Relaxed structures from a DFT study of an adlayer of cod on Rh(111)

They can include metastable forms and reference structures, such as a clean host or a free molecule. Learned potentials proposed many of the starting structures, and made any amorphous part.

A slab (C8H12Rh64), relaxed in rev-vdW-DF2 with the first 32 atoms held:
84
Lattice="10.7803 0 0 -5.3901 9.336 0 0 0 27.5" pbc="T T F"
Rh 0 1.556 6
Rh 2.695 1.556 6
Rh 5.39 1.556 6
Rh 8.085 1.556 6
Rh -1.347 3.89 6
Rh 1.347 3.89 6
Rh 4.043 3.89 6
Rh 6.738 3.89 6
Rh -2.695 6.224 6
Rh 0 6.224 6
Rh 2.695 6.224 6
Rh 5.39 6.224 6
Rh -4.043 8.558 6
Rh -1.348 8.558 6
Rh 1.348 8.558 6
Rh 4.043 8.558 6
Rh 1.347 0.778 8.2
Rh 4.043 0.778 8.2
Rh 6.738 0.778 8.2
Rh 9.433 0.778 8.2
Rh 0 3.112 8.2
Rh 2.695 3.112 8.2
Rh 5.39 3.112 8.2
Rh 8.085 3.112 8.2
Rh -1.347 5.446 8.2
Rh 1.347 5.446 8.2
Rh 4.043 5.446 8.2
Rh 6.738 5.446 8.2
Rh -2.695 7.78 8.2
Rh 0 7.78 8.2
Rh 2.695 7.78 8.2
Rh 5.39 7.78 8.2
Rh 10.774 0 10.35
Rh 2.691 0.003 10.354
Rh 5.384 0.011 10.358
Rh 1.35 2.338 10.353
Rh 9.425 2.338 10.357
Rh 4.04 2.361 10.386
Rh 6.725 2.351 10.366
Rh 0.006 4.667 10.362
Rh 2.706 4.672 10.374
Rh 5.368 4.68 10.425
Rh 8.07 4.673 10.358
Rh -1.363 6.998 10.363
Rh 1.356 6.999 10.364
Rh 4.051 6.992 10.387
Rh 6.716 6.995 10.379
Rh 2.696 9.331 10.359
Rh 2.681 1.539 12.508
Rh 5.392 1.536 12.523
Rh 8.09 1.548 12.523
Rh -0.01 1.559 12.522
Rh -1.339 3.886 12.517
Rh 1.319 3.888 12.516
Rh 6.749 3.852 12.531
Rh -2.672 6.246 12.521
Rh -0.017 6.236 12.521
Rh 2.672 6.253 12.527
Rh -4.046 8.593 12.507
Rh -1.348 8.566 12.522
Rh 1.335 8.569 12.525
Rh 4.037 8.579 12.52
Rh 4.022 3.885 12.8
Rh 5.413 6.23 12.786
H 7.142 3.814 14.497
H 2.344 6.303 14.536
H -3.399 6.362 14.631
H 2.098 3.764 14.673
C 3.087 4.265 14.72
C 6.391 5.854 14.681
H 3.872 2.307 14.926
C 4.172 3.364 14.899
C 5.307 6.755 14.885
H 5.609 7.811 14.908
C 6.563 4.458 15.232
C 2.924 5.663 15.268
C 5.396 3.624 15.759
C 4.103 6.496 15.772
H 5.828 2.641 16.006
H 7.313 4.535 16.047
H 3.678 7.48 16.029
H 2.19 5.589 16.097
H 5.051 4.046 16.72
H 4.468 6.073 16.725

A slab (C8H12Rh64), relaxed in rev-vdW-DF2 with the first 32 atoms held:
84
Lattice="10.7803 0 0 -5.3901 9.336 0 0 0 27.5" pbc="T T F"
Rh 0 1.556 6
Rh 2.695 1.556 6
Rh 5.39 1.556 6
Rh 8.085 1.556 6
Rh -1.347 3.89 6
Rh 1.347 3.89 6
Rh 4.043 3.89 6
Rh 6.738 3.89 6
Rh -2.695 6.224 6
Rh 0 6.224 6
Rh 2.695 6.224 6
Rh 5.39 6.224 6
Rh -4.043 8.558 6
Rh -1.348 8.558 6
Rh 1.348 8.558 6
Rh 4.043 8.558 6
Rh 1.347 0.778 8.2
Rh 4.043 0.778 8.2
Rh 6.738 0.778 8.2
Rh 9.433 0.778 8.2
Rh 0 3.112 8.2
Rh 2.695 3.112 8.2
Rh 5.39 3.112 8.2
Rh 8.085 3.112 8.2
Rh -1.347 5.446 8.2
Rh 1.347 5.446 8.2
Rh 4.043 5.446 8.2
Rh 6.738 5.446 8.2
Rh -2.695 7.78 8.2
Rh 0 7.78 8.2
Rh 2.695 7.78 8.2
Rh 5.39 7.78 8.2
Rh 2.686 0.006 10.356
Rh 5.393 0.003 10.354
Rh 8.094 0.015 10.395
Rh 10.766 0.009 10.375
Rh 1.323 2.327 10.38
Rh 4.037 2.335 10.368
Rh 6.744 2.328 10.376
Rh 9.424 2.314 10.4
Rh -0.012 4.66 10.364
Rh 2.689 4.672 10.358
Rh 5.391 4.669 10.377
Rh 8.085 4.661 10.358
Rh -1.353 7.005 10.356
Rh 1.35 7.016 10.361
Rh 4.039 7.025 10.38
Rh 6.729 7.008 10.354
Rh 2.676 1.562 12.527
Rh 5.323 1.56 12.515
Rh -1.327 3.925 12.519
Rh 1.346 3.905 12.525
Rh 4.014 3.907 12.53
Rh 6.699 3.929 12.532
Rh -2.701 6.243 12.516
Rh -0.006 6.235 12.524
Rh 2.683 6.23 12.528
Rh 5.38 6.237 12.524
Rh -4.021 8.549 12.504
Rh 1.324 8.536 12.516
Rh -1.358 8.557 12.521
Rh 4.035 8.59 12.631
Rh -0.017 1.563 12.661
Rh 8.018 1.573 12.754
H 7.037 3.49 14.507
H 6.023 1.45 14.623
C 7.773 2.638 14.59
C -0.234 1.017 14.722
C 7.128 1.37 14.724
H -1.275 3.909 14.681
H 5.205 8.223 14.748
C 4.466 9.045 14.677
H 0.854 0.862 14.841
H 2.908 7.715 15.218
C -1.765 3.11 15.301
C 3.29 8.689 15.567
C 7.481 0.308 15.749
C -0.691 2.094 15.702
H 1.196 9.015 15.876
H 0.197 2.685 15.979
H -2.084 3.663 16.209
H 9.767 1.584 16.631
H 3.705 8.487 16.577
H 7.599 0.85 16.706

A slab (C8H12Rh64), relaxed in rev-vdW-DF2 with the first 32 atoms held:
84
Lattice="10.7803 0 0 -5.3901 9.336 0 0 0 27.5" pbc="T T F"
Rh 0 1.556 6
Rh 2.695 1.556 6
Rh 5.39 1.556 6
Rh 8.085 1.556 6
Rh -1.347 3.89 6
Rh 1.347 3.89 6
Rh 4.043 3.89 6
Rh 6.738 3.89 6
Rh -2.695 6.224 6
Rh 0 6.224 6
Rh 2.695 6.224 6
Rh 5.39 6.224 6
Rh -4.043 8.558 6
Rh -1.348 8.558 6
Rh 1.348 8.558 6
Rh 4.043 8.558 6
Rh 1.347 0.778 8.2
Rh 4.043 0.778 8.2
Rh 6.738 0.778 8.2
Rh 9.433 0.778 8.2
Rh 0 3.112 8.2
Rh 2.695 3.112 8.2
Rh 5.39 3.112 8.2
Rh 8.085 3.112 8.2
Rh -1.347 5.446 8.2
Rh 1.347 5.446 8.2
Rh 4.043 5.446 8.2
Rh 6.738 5.446 8.2
Rh -2.695 7.78 8.2
Rh 0 7.78 8.2
Rh 2.695 7.78 8.2
Rh 5.39 7.78 8.2
Rh 2.685 0.006 10.354
Rh 5.396 0.004 10.357
Rh 8.096 0.018 10.4
Rh 10.765 0.009 10.377
Rh 1.322 2.326 10.38
Rh 4.036 2.336 10.367
Rh 6.744 2.331 10.377
Rh 9.423 2.315 10.4
Rh -0.011 4.659 10.362
Rh 2.687 4.673 10.359
Rh 5.385 4.673 10.367
Rh 8.084 4.661 10.357
Rh -1.353 7.005 10.356
Rh 1.35 7.016 10.362
Rh 4.036 7.028 10.38
Rh 6.728 7.008 10.354
Rh 2.679 1.561 12.524
Rh 5.328 1.568 12.517
Rh -1.334 3.92 12.519
Rh 1.342 3.901 12.528
Rh 4.015 3.906 12.529
Rh 6.696 3.938 12.517
Rh -2.701 6.237 12.518
Rh -0.01 6.23 12.523
Rh 2.683 6.223 12.528
Rh 5.378 6.236 12.525
Rh -4.021 8.546 12.502
Rh 1.328 8.531 12.519
Rh -1.362 8.556 12.518
Rh -0.02 1.553 12.651
Rh 4.035 8.577 12.652
Rh 8.015 1.596 12.76
H 6.005 1.468 14.613
H 7.121 3.401 14.613
C -0.169 0.957 14.699
C 7.105 1.3 14.706
C 7.816 2.532 14.706
C 4.478 9.005 14.699
H 0.915 0.757 14.792
H -1.307 3.846 14.765
H 5.192 8.165 14.792
H 1.408 8.544 14.763
C -1.705 3.001 15.385
C 1.939 9.311 15.384
C -0.545 2.052 15.684
C 3.341 8.783 15.685
H 0.344 2.687 15.834
H 3.237 7.696 15.836
H -2.007 3.499 16.329
H 1.355 9.322 16.327
H -0.732 1.567 16.663
H 3.667 9.19 16.663

A slab (C8H12Rh64), relaxed in rev-vdW-DF2 with the first 32 atoms held:
84
Lattice="10.7803 0 0 -5.3901 9.336 0 0 0 27.5" pbc="T T F"
Rh 0 1.556 6
Rh 2.695 1.556 6
Rh 5.39 1.556 6
Rh 8.085 1.556 6
Rh -1.347 3.89 6
Rh 1.347 3.89 6
Rh 4.043 3.89 6
Rh 6.738 3.89 6
Rh -2.695 6.224 6
Rh 0 6.224 6
Rh 2.695 6.224 6
Rh 5.39 6.224 6
Rh -4.043 8.558 6
Rh -1.348 8.558 6
Rh 1.348 8.558 6
Rh 4.043 8.558 6
Rh 1.347 0.778 8.2
Rh 4.043 0.778 8.2
Rh 6.738 0.778 8.2
Rh 9.433 0.778 8.2
Rh 0 3.112 8.2
Rh 2.695 3.112 8.2
Rh 5.39 3.112 8.2
Rh 8.085 3.112 8.2
Rh -1.347 5.446 8.2
Rh 1.347 5.446 8.2
Rh 4.043 5.446 8.2
Rh 6.738 5.446 8.2
Rh -2.695 7.78 8.2
Rh 0 7.78 8.2
Rh 2.695 7.78 8.2
Rh 5.39 7.78 8.2
Rh 2.703 0.001 10.367
Rh 5.386 0.009 10.392
Rh 10.771 0.002 10.362
Rh 1.346 2.334 10.363
Rh 4.046 2.329 10.37
Rh 6.723 2.324 10.373
Rh 9.41 2.328 10.387
Rh -0.008 4.691 10.39
Rh 2.689 4.674 10.364
Rh 5.387 4.664 10.356
Rh 8.08 4.669 10.367
Rh -4.04 7.006 10.355
Rh -1.345 7.02 10.369
Rh 1.345 7.032 10.381
Rh 4.035 7.005 10.353
Rh 2.669 9.325 10.377
Rh 8.116 1.523 12.549
Rh 0.015 1.555 12.526
Rh 2.678 1.566 12.526
Rh -1.348 3.886 12.53
Rh 1.352 3.88 12.529
Rh 4.035 3.905 12.524
Rh 6.735 3.908 12.519
Rh -2.709 6.215 12.52
Rh 0.042 6.208 12.544
Rh 2.732 6.221 12.525
Rh 5.396 6.22 12.521
Rh 4.064 8.521 12.522
Rh -4.06 8.554 12.519
Rh 5.348 1.58 12.636
Rh -1.376 8.572 12.592
Rh 1.312 8.576 12.82
H 8.061 1.378 14.362
H 0.198 6.484 14.43
C 7.138 0.655 14.463
C 0.311 7.624 14.544
C -1.057 8.187 14.633
C 5.943 1.513 14.66
H -1.811 7.382 14.745
H 6.246 2.573 14.777
H 2.994 0.399 15.175
H 3.24 8.695 15.287
C 3.957 0.002 15.542
C 2.223 9.027 15.553
C 4.937 1.17 15.741
C 1.308 7.796 15.701
H 1.936 6.893 15.754
H 4.343 2.075 15.942
H 7.697 0.24 16.512
H -1.664 8.914 16.541
H 0.736 7.842 16.645
H 5.524 0.989 16.664

A slab (C8H12Rh64), relaxed in rev-vdW-DF2 with the first 32 atoms held:
84
Lattice="10.7803 0 0 -5.3901 9.336 0 0 0 27.5" pbc="T T F"
Rh 0 1.556 6
Rh 2.695 1.556 6
Rh 5.39 1.556 6
Rh 8.085 1.556 6
Rh -1.347 3.89 6
Rh 1.347 3.89 6
Rh 4.043 3.89 6
Rh 6.738 3.89 6
Rh -2.695 6.224 6
Rh 0 6.224 6
Rh 2.695 6.224 6
Rh 5.39 6.224 6
Rh -4.043 8.558 6
Rh -1.348 8.558 6
Rh 1.348 8.558 6
Rh 4.043 8.558 6
Rh 1.347 0.778 8.2
Rh 4.043 0.778 8.2
Rh 6.738 0.778 8.2
Rh 9.433 0.778 8.2
Rh 0 3.112 8.2
Rh 2.695 3.112 8.2
Rh 5.39 3.112 8.2
Rh 8.085 3.112 8.2
Rh -1.347 5.446 8.2
Rh 1.347 5.446 8.2
Rh 4.043 5.446 8.2
Rh 6.738 5.446 8.2
Rh -2.695 7.78 8.2
Rh 0 7.78 8.2
Rh 2.695 7.78 8.2
Rh 5.39 7.78 8.2
Rh 5.384 0.001 10.364
Rh 8.069 0.005 10.365
Rh 10.768 0.002 10.355
Rh 1.338 2.338 10.355
Rh 4.043 2.341 10.361
Rh 6.737 2.348 10.376
Rh -1.357 2.352 10.373
Rh -0.019 4.676 10.382
Rh 2.687 4.67 10.372
Rh 5.404 4.667 10.378
Rh 8.078 4.666 10.38
Rh -4.027 6.99 10.369
Rh -1.349 6.99 10.388
Rh 1.323 6.997 10.381
Rh 4.038 6.996 10.371
Rh -2.699 9.332 10.36
Rh -0.007 1.541 12.51
Rh 8.073 1.545 12.529
Rh 2.69 1.566 12.521
Rh 5.38 1.572 12.53
Rh 1.375 3.89 12.516
Rh 4.041 3.894 12.53
Rh 2.674 6.233 12.531
Rh 5.344 6.272 12.518
Rh -4.061 8.598 12.513
Rh -1.365 8.591 12.53
Rh 1.329 8.567 12.534
Rh 4.017 8.571 12.527
Rh -1.326 3.894 12.606
Rh -2.742 6.235 12.604
Rh 6.769 3.873 12.671
Rh -0.057 6.258 12.674
H 0.373 3.654 14.548
C 7.211 5.951 14.538
H 6.214 6.475 14.491
C -0.62 4.171 14.582
C 6.973 4.502 14.711
C -0.4 5.623 14.715
H 5.901 4.303 14.899
H 0.674 5.843 14.879
H 9.304 2.311 15.12
H -2.749 7.825 15.11
C -1.514 3.348 15.497
C -2.701 6.784 15.475
C 7.79 3.729 15.733
C -1.219 6.421 15.716
H 7.252 2.791 15.946
H -0.685 7.367 15.9
H -1.017 3.312 16.49
H -3.208 6.797 16.463
H 7.726 4.323 16.667
H -1.15 5.852 16.665

A slab (C16H24Rh64), relaxed in rev-vdW-DF2 with the first 32 atoms held:
104
Lattice="10.7803 0 0 -5.3901 9.336 0 0 0 27.5" pbc="T T F"
Rh 0 1.556 6
Rh 2.695 1.556 6
Rh 5.39 1.556 6
Rh 8.085 1.556 6
Rh -1.347 3.89 6
Rh 1.347 3.89 6
Rh 4.043 3.89 6
Rh 6.738 3.89 6
Rh -2.695 6.224 6
Rh 0 6.224 6
Rh 2.695 6.224 6
Rh 5.39 6.224 6
Rh -4.043 8.558 6
Rh -1.348 8.558 6
Rh 1.348 8.558 6
Rh 4.043 8.558 6
Rh 1.347 0.778 8.2
Rh 4.043 0.778 8.2
Rh 6.738 0.778 8.2
Rh 9.433 0.778 8.2
Rh 0 3.112 8.2
Rh 2.695 3.112 8.2
Rh 5.39 3.112 8.2
Rh 8.085 3.112 8.2
Rh -1.347 5.446 8.2
Rh 1.347 5.446 8.2
Rh 4.043 5.446 8.2
Rh 6.738 5.446 8.2
Rh -2.695 7.78 8.2
Rh 0 7.78 8.2
Rh 2.695 7.78 8.2
Rh 5.39 7.78 8.2
Rh 8.083 4.667 10.344
Rh 2.697 0.003 10.359
Rh 5.395 0.003 10.378
Rh 8.063 0.016 10.404
Rh 10.771 0.008 10.355
Rh 1.34 2.349 10.387
Rh 4.05 2.329 10.376
Rh 6.737 2.319 10.393
Rh 9.419 2.332 10.369
Rh 0.001 4.676 10.378
Rh 2.679 4.67 10.366
Rh 5.386 4.66 10.357
Rh -4.042 7.008 10.353
Rh -1.33 6.997 10.372
Rh 1.333 7.019 10.397
Rh 4.023 7.012 10.362
Rh 0.027 1.555 12.52
Rh 2.69 1.56 12.521
Rh -1.369 3.928 12.483
Rh 4.038 3.901 12.519
Rh 6.704 3.925 12.512
Rh -2.712 6.232 12.519
Rh 2.716 6.237 12.513
Rh 5.393 6.23 12.519
Rh -1.379 8.549 12.503
Rh 4.054 8.525 12.52
Rh -4.04 8.554 12.52
Rh 5.401 1.559 12.628
Rh 1.345 3.908 12.645
Rh 0.007 6.215 12.665
Rh 1.341 8.594 12.665
Rh 8.115 1.598 12.772
H -0.541 1.461 14.523
C 9.134 1.275 14.622
H -1.801 3.38 14.604
C 5.541 1.029 14.682
C 8.363 2.47 14.739
C 0.976 4.298 14.695
C 0.376 5.658 14.698
H 3.936 8.477 14.743
C 0.933 9.109 14.727
H 4.458 0.806 14.761
H 0.236 8.264 14.833
H 0.248 3.514 14.966
H 1.147 6.396 14.967
H -1.767 5.372 15.052
H 2.733 3.14 15.192
H 5.231 3.07 15.177
H 2.987 4.896 15.25
C 3.506 9.315 15.351
C 2.262 4.095 15.49
C -0.899 5.874 15.518
H -1.157 6.948 15.527
C 5.835 2.231 15.562
C 2.071 8.947 15.734
C 7.279 2.727 15.769
H 7.226 3.819 15.911
H 2.097 7.889 16.043
H 4.131 9.318 16.268
H 7.179 0.169 16.647
H 5.415 2.009 16.566
H 7.667 2.324 16.724
C 2.021 4.046 17.026
H -0.703 4.264 16.964
C -0.757 5.366 16.98
H 1.229 3.302 17.223
H 2.938 3.657 17.498
H -1.673 5.636 17.532
C 1.671 5.372 17.644
C 0.456 5.938 17.649
H 2.5 5.924 18.101
H 0.342 6.928 18.104

A slab (C16H24Rh64), relaxed in rev-vdW-DF2 with the first 32 atoms held:
104
Lattice="10.7803 0 0 -5.3901 9.336 0 0 0 27.5" pbc="T T F"
Rh 0 1.556 6
Rh 2.695 1.556 6
Rh 5.39 1.556 6
Rh 8.085 1.556 6
Rh -1.347 3.89 6
Rh 1.347 3.89 6
Rh 4.043 3.89 6
Rh 6.738 3.89 6
Rh -2.695 6.224 6
Rh 0 6.224 6
Rh 2.695 6.224 6
Rh 5.39 6.224 6
Rh -4.043 8.558 6
Rh -1.348 8.558 6
Rh 1.348 8.558 6
Rh 4.043 8.558 6
Rh 1.347 0.778 8.2
Rh 4.043 0.778 8.2
Rh 6.738 0.778 8.2
Rh 9.433 0.778 8.2
Rh 0 3.112 8.2
Rh 2.695 3.112 8.2
Rh 5.39 3.112 8.2
Rh 8.085 3.112 8.2
Rh -1.347 5.446 8.2
Rh 1.347 5.446 8.2
Rh 4.043 5.446 8.2
Rh 6.738 5.446 8.2
Rh -2.695 7.78 8.2
Rh 0 7.78 8.2
Rh 2.695 7.78 8.2
Rh 5.39 7.78 8.2
Rh 5.368 0.006 10.423
Rh 1.359 2.334 10.361
Rh 4.051 2.33 10.381
Rh 6.712 2.329 10.38
Rh 9.417 2.332 10.358
Rh -0.002 4.681 10.356
Rh 2.702 4.675 10.365
Rh 5.382 4.681 10.358
Rh 8.077 4.673 10.352
Rh -1.35 7.027 10.389
Rh 1.349 7.011 10.378
Rh 4.035 6.999 10.375
Rh 6.724 6.997 10.367
Rh -5.386 9.328 10.358
Rh -2.686 9.33 10.371
Rh 2.681 9.333 10.355
Rh -0.013 1.571 12.519
Rh 2.669 1.575 12.521
Rh 8.111 1.577 12.516
Rh -1.347 3.894 12.52
Rh 1.332 3.896 12.514
Rh 4.046 3.873 12.498
Rh 6.749 3.913 12.506
Rh -2.707 6.202 12.507
Rh -0.002 6.202 12.521
Rh 1.354 8.526 12.521
Rh -4.075 8.557 12.504
Rh 4.049 8.582 12.506
Rh 2.713 6.215 12.642
Rh 5.37 6.207 12.668
Rh 5.418 1.552 12.801
Rh -1.369 8.555 12.805
H 2.341 1.67 14.545
H 1.655 8.471 14.497
H -3.311 8.485 14.636
C 6.379 1.183 14.705
H 7.373 1.679 14.656
C 4.745 5.987 14.702
C 3.283 6.249 14.687
C -2.318 8.966 14.707
C 5.3 2.089 14.898
H 5.62 3.138 14.926
H 4.966 4.93 14.934
H -1.558 6.996 14.942
C -1.251 8.051 14.914
H 2.442 4.279 15.047
H 3.099 7.293 14.977
C 2.913 1.02 15.273
H 6.672 6.699 15.343
H 5.41 7.956 15.296
C 1.135 9.125 15.257
H 1.33 5.607 15.355
C 2.383 5.3 15.473
C 5.61 6.902 15.562
C 4.099 1.833 15.788
C -0.047 8.322 15.796
H 2.178 0.937 16.102
H 3.684 2.814 16.061
H 0.37 7.344 16.084
H 1.905 9.173 16.055
H 4.46 1.399 16.737
H -0.403 8.774 16.739
C 2.748 5.228 16.985
H 3.681 4.651 17.089
C 5.405 6.713 17.093
H 5.516 5.639 17.324
H 1.959 4.661 17.507
C 2.932 6.581 17.602
C 4.1 7.24 17.623
H 6.236 7.228 17.603
H 2.04 7.077 18.002
H 4.119 8.254 18.038

A slab (C16H24Rh64), relaxed in rev-vdW-DF2 with the first 32 atoms held:
104
Lattice="10.7803 0 0 -5.3901 9.336 0 0 0 27.5" pbc="T T F"
Rh 0 1.556 6
Rh 2.695 1.556 6
Rh 5.39 1.556 6
Rh 8.085 1.556 6
Rh -1.347 3.89 6
Rh 1.347 3.89 6
Rh 4.043 3.89 6
Rh 6.738 3.89 6
Rh -2.695 6.224 6
Rh 0 6.224 6
Rh 2.695 6.224 6
Rh 5.39 6.224 6
Rh -4.043 8.558 6
Rh -1.348 8.558 6
Rh 1.348 8.558 6
Rh 4.043 8.558 6
Rh 1.347 0.778 8.2
Rh 4.043 0.778 8.2
Rh 6.738 0.778 8.2
Rh 9.433 0.778 8.2
Rh 0 3.112 8.2
Rh 2.695 3.112 8.2
Rh 5.39 3.112 8.2
Rh 8.085 3.112 8.2
Rh -1.347 5.446 8.2
Rh 1.347 5.446 8.2
Rh 4.043 5.446 8.2
Rh 6.738 5.446 8.2
Rh -2.695 7.78 8.2
Rh 0 7.78 8.2
Rh 2.695 7.78 8.2
Rh 5.39 7.78 8.2
Rh 2.697 0.006 10.376
Rh 5.37 0.015 10.395
Rh 8.071 0.001 10.351
Rh 10.777 0.001 10.351
Rh 1.366 2.332 10.378
Rh 4.043 2.328 10.398
Rh 6.712 2.335 10.376
Rh 9.424 2.337 10.373
Rh 0.004 4.676 10.36
Rh 2.704 4.669 10.369
Rh 5.379 4.676 10.361
Rh 8.077 4.675 10.363
Rh -1.353 7.026 10.38
Rh 1.348 7.012 10.374
Rh 4.032 6.998 10.372
Rh 6.724 7.001 10.368
Rh 0.002 1.574 12.522
Rh 8.115 1.578 12.525
Rh -1.337 3.903 12.527
Rh 1.344 3.899 12.524
Rh 4.019 3.894 12.513
Rh 6.758 3.933 12.508
Rh -2.695 6.225 12.521
Rh -0.002 6.214 12.521
Rh 1.342 8.539 12.508
Rh -4.082 8.552 12.49
Rh 4.044 8.591 12.499
Rh 2.713 6.243 12.644
Rh -1.351 8.556 12.639
Rh 2.706 1.531 12.664
Rh 5.374 6.218 12.653
Rh 5.411 1.599 12.78
H 7.529 1.466 14.533
C 6.433 1.227 14.616
H 1.284 8.43 14.612
H 1.772 0.552 14.739
C 2.849 0.804 14.68
H 6.184 3.327 14.712
C 4.777 6.183 14.697
C 3.345 6.571 14.656
C -1.727 8.904 14.704
C 5.615 2.381 14.8
H 3.257 7.662 14.817
H -2.385 8.025 14.816
H 4.91 5.127 14.986
H 5.632 8.124 15.13
H 2.261 4.769 15.198
H 2.481 2.807 15.265
H 6.771 6.764 15.268
C 0.847 9.224 15.276
H 1.346 6.255 15.411
C 2.351 5.815 15.536
C 5.734 7.078 15.48
C 3.104 1.969 15.617
C -0.557 8.754 15.672
C 4.535 2.476 15.864
H -0.461 7.677 15.895
H 4.451 3.535 16.148
H 1.506 9.183 16.167
H 2.678 1.694 16.607
H -0.844 9.227 16.63
H 4.946 1.973 16.758
C 2.737 5.813 17.043
C 5.532 7.036 17.021
H 3.604 5.148 17.182
H 5.545 5.979 17.342
H 6.415 7.511 17.481
C 4.29 7.726 17.513
H 1.901 5.371 17.61
C 3.065 7.182 17.554
H 4.411 8.763 17.844
H 2.231 7.789 17.924

A slab (C16H24Rh64), relaxed in rev-vdW-DF2 with the first 32 atoms held:
104
Lattice="10.7803 0 0 -5.3901 9.336 0 0 0 27.5" pbc="T T F"
Rh 0 1.556 6
Rh 2.695 1.556 6
Rh 5.39 1.556 6
Rh 8.085 1.556 6
Rh -1.347 3.89 6
Rh 1.347 3.89 6
Rh 4.043 3.89 6
Rh 6.738 3.89 6
Rh -2.695 6.224 6
Rh 0 6.224 6
Rh 2.695 6.224 6
Rh 5.39 6.224 6
Rh -4.043 8.558 6
Rh -1.348 8.558 6
Rh 1.348 8.558 6
Rh 4.043 8.558 6
Rh 1.347 0.778 8.2
Rh 4.043 0.778 8.2
Rh 6.738 0.778 8.2
Rh 9.433 0.778 8.2
Rh 0 3.112 8.2
Rh 2.695 3.112 8.2
Rh 5.39 3.112 8.2
Rh 8.085 3.112 8.2
Rh -1.347 5.446 8.2
Rh 1.347 5.446 8.2
Rh 4.043 5.446 8.2
Rh 6.738 5.446 8.2
Rh -2.695 7.78 8.2
Rh 0 7.78 8.2
Rh 2.695 7.78 8.2
Rh 5.39 7.78 8.2
Rh 1.343 2.348 10.349
Rh 2.697 0.005 10.356
Rh 5.403 0.004 10.377
Rh 8.071 0.006 10.373
Rh 10.764 0.013 10.359
Rh 4.041 2.338 10.355
Rh 6.737 2.349 10.381
Rh 9.418 2.353 10.374
Rh -0.022 4.665 10.381
Rh 2.687 4.689 10.367
Rh 5.397 4.663 10.377
Rh 8.077 4.651 10.42
Rh -1.352 6.996 10.361
Rh 1.344 7.003 10.376
Rh 4.031 6.992 10.366
Rh 6.73 6.998 10.355
Rh 0.016 1.551 12.517
Rh 2.689 1.564 12.523
Rh 5.369 1.571 12.515
Rh 8.067 1.556 12.513
Rh 1.358 3.896 12.5
Rh 4.002 3.897 12.507
Rh -0.031 6.237 12.504
Rh 5.353 6.245 12.509
Rh -2.694 6.262 12.517
Rh -4.051 8.585 12.514
Rh -1.368 8.584 12.52
Rh 4.061 8.568 12.503
Rh 1.346 8.557 12.644
Rh 2.659 6.249 12.675
Rh -1.332 3.886 12.82
Rh 6.714 3.917 12.796
H 8.215 1.275 14.519
H -2.868 6.604 14.534
H 5.615 5.512 14.625
H -0.24 2.312 14.699
C -1.175 2.905 14.745
C 6.548 4.924 14.699
C 2.151 6.718 14.697
C 1.653 8.116 14.698
H 5.265 3.247 14.919
C 6.326 3.535 14.905
C -0.971 4.297 14.925
H 1.341 6.009 14.929
H 0.088 4.58 14.962
H 2.461 8.804 14.993
H 5.394 0.096 15.178
H 4.248 6.985 15.162
H -0.421 7.724 15.173
C 8.482 2.058 15.284
C -3.132 5.784 15.267
H 3.61 5.359 15.522
C 0.374 8.432 15.469
C 3.375 6.437 15.563
C 7.17 2.647 15.799
C -1.829 5.193 15.797
H 8.915 1.437 16.097
H 6.546 1.782 16.073
H -1.205 6.053 16.08
H -3.59 6.378 16.087
H 7.352 3.185 16.745
H -2.025 4.66 16.744
C 3.191 6.877 17.042
C 0.548 8.417 17.016
H 3.221 7.979 17.078
H 1.395 9.08 17.27
H -0.351 8.879 17.457
C 1.915 6.382 17.648
H 4.059 6.515 17.619
C 0.755 7.056 17.623
H 1.93 5.381 18.094
H -0.126 6.581 18.066
